Relaxed structures: P6/mmm TaB2(0001) on 4H SiC(0001)B

4 cells of TaB2(0001) on 4 of SiC(0001)B, with [2-1-10] along [11-20]; the film is strained by −0.3% and −0.3% in the plane and +0.4% along its normal. The learned potential PET-MAD placed the film on the substrate, for up to three pairs of terminations. DFT then relaxed up to 6 Å on each side of the interface, with the rest of the substrate held and the rest of the film rigid, and the same atoms of each slab alone.

The interface (32 B, 40 C, 40 Si and 16 Ta atoms), relaxed in r2SCAN+rVV10:
128
Lattice="6.1479 0 0 3.074 5.3243 0 0 0 51.2" pbc="T T F"
C 7.685 4.431 6.826
Si 4.61 0.685 7.938
Si 2.901 3.646 7.938
Si 6.318 3.648 7.941
C 4.608 2.66 8.296
Si 1.534 0.886 8.515
C 0.013 0.008 8.776
C 3.054 0.009 8.777
C 1.534 2.643 8.778
Si 4.61 2.663 10.463
Si 7.682 2.668 10.65
Si 6.152 5.321 10.651
Si 9.212 5.32 10.651
C 3.091 1.785 11.202
C 6.128 1.784 11.201
C 4.608 4.417 11.201
C 7.682 4.436 11.238
Si 3.074 1.775 13.113
Si 6.148 1.775 13.113
Si 4.611 4.437 13.113
Si 7.685 4.437 13.113
C 0 0 13.744
C 3.074 0 13.744
C 1.537 2.662 13.744
C 4.611 2.662 13.744
Si 0 0 15.629
Si 3.074 0 15.629
Si 1.537 2.662 15.629
Si 4.611 2.662 15.629
C 1.537 0.887 16.253
C 4.611 0.887 16.253
C 3.074 3.549 16.253
C 6.148 3.549 16.253
Si 1.537 0.887 18.144
Si 4.611 0.887 18.144
Si 3.074 3.549 18.144
Si 6.148 3.549 18.144
C 0 0 18.775
C 3.074 0 18.775
C 1.537 2.662 18.775
C 4.611 2.662 18.775
Si 0 0 20.661
Si 3.074 0 20.661
Si 1.537 2.662 20.661
Si 4.611 2.662 20.661
C 3.074 1.775 21.284
C 6.148 1.775 21.284
C 4.611 4.437 21.284
C 7.685 4.437 21.284
Si 3.074 1.775 23.176
Si 6.148 1.775 23.176
Si 4.611 4.437 23.176
Si 7.685 4.437 23.176
C 0 0 23.806
C 3.074 0 23.806
C 1.537 2.662 23.806
C 4.611 2.662 23.806
Si 0 0 25.692
Si 3.074 0 25.692
Si 1.537 2.662 25.692
Si 4.611 2.662 25.692
C 1.537 0.887 26.335
C 4.611 0.885 26.311
C 3.072 3.55 26.311
C 6.15 3.55 26.311
Si 4.61 0.877 28.197
Si 3.064 3.554 28.197
Si 6.157 3.555 28.197
Si 1.537 0.888 28.251
C 4.611 2.662 28.794
C 7.685 2.676 28.847
C 6.159 5.318 28.847
C 9.209 5.317 28.848
Si 4.612 2.663 30.641
Si 7.683 2.811 30.753
Si 6.275 5.249 30.753
Si 9.102 5.255 30.753
C 3.082 1.779 31.328
C 6.141 1.78 31.325
C 4.611 4.428 31.325
Ta 4.618 0.846 32.856
Ta 1.548 0.894 32.908
Ta 3.042 3.577 32.856
Ta 6.195 3.577 32.858
B 4.62 2.667 34.432
B 7.69 4.44 34.444
B 0.005 0.003 34.515
B 3.083 0.002 34.512
B 3.071 1.773 34.475
B 6.163 1.774 34.474
B 1.543 2.669 34.512
B 4.618 4.45 34.474
Ta 1.546 0.893 36.131
Ta 4.616 0.904 36.145
Ta 3.09 3.546 36.145
Ta 6.147 3.549 36.147
B 0.006 0.004 37.795
B 3.08 0.004 37.795
B 3.08 1.778 37.795
B 6.154 1.778 37.795
B 1.543 2.666 37.795
B 4.617 2.666 37.795
B 4.617 4.441 37.795
B 7.691 4.441 37.795
Ta 1.543 0.891 39.457
Ta 4.617 0.891 39.457
Ta 3.08 3.553 39.457
Ta 6.154 3.553 39.457
B 0.006 0.003 41.101
B 3.08 0.003 41.101
B 3.079 1.778 41.101
B 6.153 1.778 41.101
B 1.543 2.665 41.101
B 4.617 2.665 41.101
B 4.616 4.441 41.101
B 7.69 4.441 41.101
Ta 1.543 0.889 42.741
Ta 4.617 0.889 42.741
Ta 3.08 3.551 42.741
Ta 6.154 3.551 42.741
B 0.008 0.002 44.373
B 3.082 0.002 44.373
B 3.081 1.776 44.373
B 6.155 1.776 44.373
B 1.545 2.664 44.373
B 4.619 2.664 44.373
B 4.618 4.438 44.373
B 7.692 4.438 44.373

The strained slab of P6/mmm TaB2(0001) alone (32 B and 16 Ta atoms), relaxed in r2SCAN+rVV10:
48
Lattice="6.1479 0 0 3.074 5.3243 0 0 0 25.6" pbc="T T F"
Ta 1.539 0.888 7.118
Ta 4.613 0.888 7.118
Ta 3.076 3.55 7.118
Ta 6.15 3.55 7.118
B 0.001 0.001 8.625
B 3.075 0.001 8.625
B 3.076 1.776 8.625
B 6.15 1.776 8.625
B 1.538 2.663 8.625
B 4.612 2.663 8.625
B 4.613 4.438 8.625
B 7.687 4.438 8.625
Ta 1.539 0.888 10.29
Ta 4.613 0.888 10.29
Ta 3.076 3.55 10.29
Ta 6.15 3.55 10.29
B 0.002 0.001 11.951
B 3.076 0.001 11.951
B 3.076 1.776 11.951
B 6.15 1.776 11.951
B 1.539 2.663 11.951
B 4.613 2.663 11.951
B 4.613 4.438 11.951
B 7.687 4.438 11.951
Ta 1.539 0.888 13.612
Ta 4.613 0.888 13.612
Ta 3.076 3.55 13.612
Ta 6.15 3.55 13.612
B 0.002 0 15.257
B 3.076 0 15.257
B 3.075 1.775 15.257
B 6.149 1.775 15.257
B 1.539 2.662 15.257
B 4.613 2.662 15.257
B 4.612 4.438 15.257
B 7.686 4.438 15.257
Ta 1.539 0.886 16.896
Ta 4.613 0.886 16.896
Ta 3.076 3.548 16.896
Ta 6.15 3.548 16.896
B 3.077 1.773 18.529
B 6.151 1.773 18.529
B 1.541 2.661 18.529
B 4.615 2.661 18.529
B 4.614 4.435 18.529
B 7.688 4.435 18.529
B 3.078 5.323 18.529
B 6.152 5.323 18.529

The interface (32 B, 40 C, 40 Si and 16 Ta atoms), relaxed in r2SCAN+rVV10:
128
Lattice="6.1479 0 0 3.074 5.3243 0 0 0 50.4" pbc="T T F"
Si 1.573 0.908 6.77
Si 4.57 0.908 6.771
Si 3.072 3.503 6.769
C 9.22 5.322 7.018
C 3.072 0.026 7.053
C 1.562 2.645 7.059
C 4.585 2.647 7.054
Si 4.617 2.666 8.938
Si 7.678 2.666 8.94
Si 6.146 5.317 8.938
Si 6.146 0 9.031
C 3.073 1.774 9.59
C 6.147 1.779 9.572
C 4.613 4.434 9.572
C 7.68 4.435 9.572
Si 3.074 1.775 11.477
Si 6.148 1.775 11.477
Si 4.611 4.437 11.477
Si 7.685 4.437 11.477
C 0 0 12.107
C 3.074 0 12.107
C 1.537 2.662 12.107
C 4.611 2.662 12.107
Si 0 0 13.993
Si 3.074 0 13.993
Si 1.537 2.662 13.993
Si 4.611 2.662 13.993
C 1.537 0.887 14.616
C 4.611 0.887 14.616
C 3.074 3.549 14.616
C 6.148 3.549 14.616
Si 1.537 0.887 16.508
Si 4.611 0.887 16.508
Si 3.074 3.549 16.508
Si 6.148 3.549 16.508
C 0 0 17.139
C 3.074 0 17.139
C 1.537 2.662 17.139
C 4.611 2.662 17.139
Si 0 0 19.024
Si 3.074 0 19.024
Si 1.537 2.662 19.024
Si 4.611 2.662 19.024
C 3.074 1.775 19.647
C 6.148 1.775 19.647
C 4.611 4.437 19.647
C 7.685 4.437 19.647
Si 3.074 1.775 21.539
Si 6.148 1.775 21.539
Si 4.611 4.437 21.539
Si 7.685 4.437 21.539
C 0 0 22.17
C 3.074 0 22.17
C 1.537 2.662 22.17
C 4.611 2.662 22.17
Si 0 0 24.056
Si 3.074 0 24.056
Si 1.537 2.662 24.056
Si 4.611 2.662 24.056
C 1.537 0.887 24.679
C 4.611 0.887 24.679
C 3.074 3.549 24.679
C 6.148 3.549 24.679
Si 1.537 0.904 26.572
Si 4.611 0.887 26.57
Si 3.058 3.54 26.572
Si 6.163 3.54 26.572
C 4.611 2.67 27.175
C 3.081 5.32 27.175
C 6.141 5.32 27.175
C 1.536 2.661 27.285
Si 4.611 2.764 29.034
Si 3.163 5.273 29.034
Si 6.059 5.272 29.033
Si 1.537 2.662 29.277
C 3.134 1.739 29.726
C 6.088 1.739 29.728
C 7.685 4.506 29.726
C 4.611 4.437 29.786
Si 4.609 0.885 30.59
Ta 4.611 4.436 32.129
Ta 3.044 1.794 32.25
Ta 6.18 1.792 32.249
Ta 7.687 4.4 32.25
B 1.535 0.868 33.789
B 4.609 0.885 33.811
B 1.54 2.663 33.82
B 4.614 2.669 33.781
B 3.086 3.556 33.791
B 6.131 3.556 33.789
B 3.082 5.322 33.781
B 6.147 5.323 33.777
Ta 3.074 1.775 35.482
Ta 6.149 1.774 35.48
Ta 4.612 4.436 35.473
Ta 7.686 4.435 35.482
B 1.538 0.886 37.12
B 4.612 0.886 37.12
B 1.538 2.661 37.12
B 4.612 2.661 37.12
B 3.075 3.549 37.12
B 6.149 3.549 37.12
B 3.075 5.323 37.12
B 6.149 5.323 37.12
Ta 3.075 1.774 38.782
Ta 6.149 1.774 38.782
Ta 4.612 4.436 38.782
Ta 7.686 4.436 38.782
B 1.537 0.886 40.426
B 4.611 0.886 40.426
B 1.537 2.661 40.426
B 4.611 2.661 40.426
B 3.074 3.548 40.426
B 6.148 3.548 40.426
B 3.074 5.323 40.426
B 6.148 5.323 40.426
Ta 3.075 1.772 42.066
Ta 6.149 1.772 42.066
Ta 4.612 4.434 42.066
Ta 7.686 4.434 42.066
B 1.54 0.885 43.698
B 4.614 0.885 43.698
B 1.539 2.659 43.698
B 4.613 2.659 43.698
B 3.077 3.547 43.698
B 6.151 3.547 43.698
B 3.076 5.321 43.698
B 6.15 5.321 43.698

The slab of 4H SiC(0001)B alone (40 C and 40 Si atoms), relaxed in r2SCAN+rVV10:
80
Lattice="6.1479 0 0 3.074 5.3243 0 0 0 38.4" pbc="T T F"
Si 1.573 0.908 7.257
Si 4.57 0.908 7.259
Si 3.072 3.503 7.256
C 3.072 0.026 7.54
C 1.562 2.645 7.547
C 4.585 2.647 7.542
C 9.22 5.322 7.506
Si 4.617 2.666 9.426
Si 7.678 2.666 9.428
Si 6.146 5.317 9.425
Si 6.146 0 9.518
C 3.073 1.774 10.078
C 6.147 1.779 10.059
C 4.613 4.434 10.059
C 7.68 4.435 10.059
Si 3.074 1.775 11.964
Si 6.148 1.775 11.964
Si 4.611 4.437 11.964
Si 7.685 4.437 11.964
C 0 0 12.595
C 3.074 0 12.595
C 1.537 2.662 12.595
C 4.611 2.662 12.595
Si 0 0 14.48
Si 3.074 0 14.48
Si 1.537 2.662 14.48
Si 4.611 2.662 14.48
C 1.537 0.887 15.104
C 4.611 0.887 15.104
C 3.074 3.549 15.104
C 6.148 3.549 15.104
Si 1.537 0.887 16.996
Si 4.611 0.887 16.996
Si 3.074 3.549 16.996
Si 6.148 3.549 16.996
C 0 0 17.626
C 3.074 0 17.626
C 1.537 2.662 17.626
C 4.611 2.662 17.626
Si 0 0 19.512
Si 3.074 0 19.512
Si 1.537 2.662 19.512
Si 4.611 2.662 19.512
C 3.074 1.775 20.135
C 6.148 1.775 20.135
C 4.611 4.437 20.135
C 7.685 4.437 20.135
Si 3.074 1.775 22.027
Si 6.148 1.775 22.027
Si 4.611 4.437 22.027
Si 7.685 4.437 22.027
C 0 0 22.658
C 3.074 0 22.658
C 1.537 2.662 22.658
C 4.611 2.662 22.658
Si 0 0 24.543
Si 3.074 0 24.543
Si 1.537 2.662 24.543
Si 4.611 2.662 24.543
C 1.537 0.887 25.166
C 4.611 0.887 25.166
C 3.074 3.549 25.166
C 6.148 3.549 25.166
Si 4.611 0.887 27.043
Si 1.537 0.902 27.071
Si 3.061 3.542 27.071
Si 6.161 3.542 27.071
C 3.082 0.004 27.647
C 6.14 0.004 27.647
C 4.611 2.652 27.647
C 1.537 2.662 27.81
Si 4.611 2.772 29.515
Si 3.169 5.269 29.515
Si 6.053 5.269 29.515
Si 1.537 2.662 29.837
C 4.611 4.436 30.134
C 3.163 1.723 30.213
C 6.059 1.723 30.213
C 7.685 4.539 30.213
Si 4.611 0.887 31.097
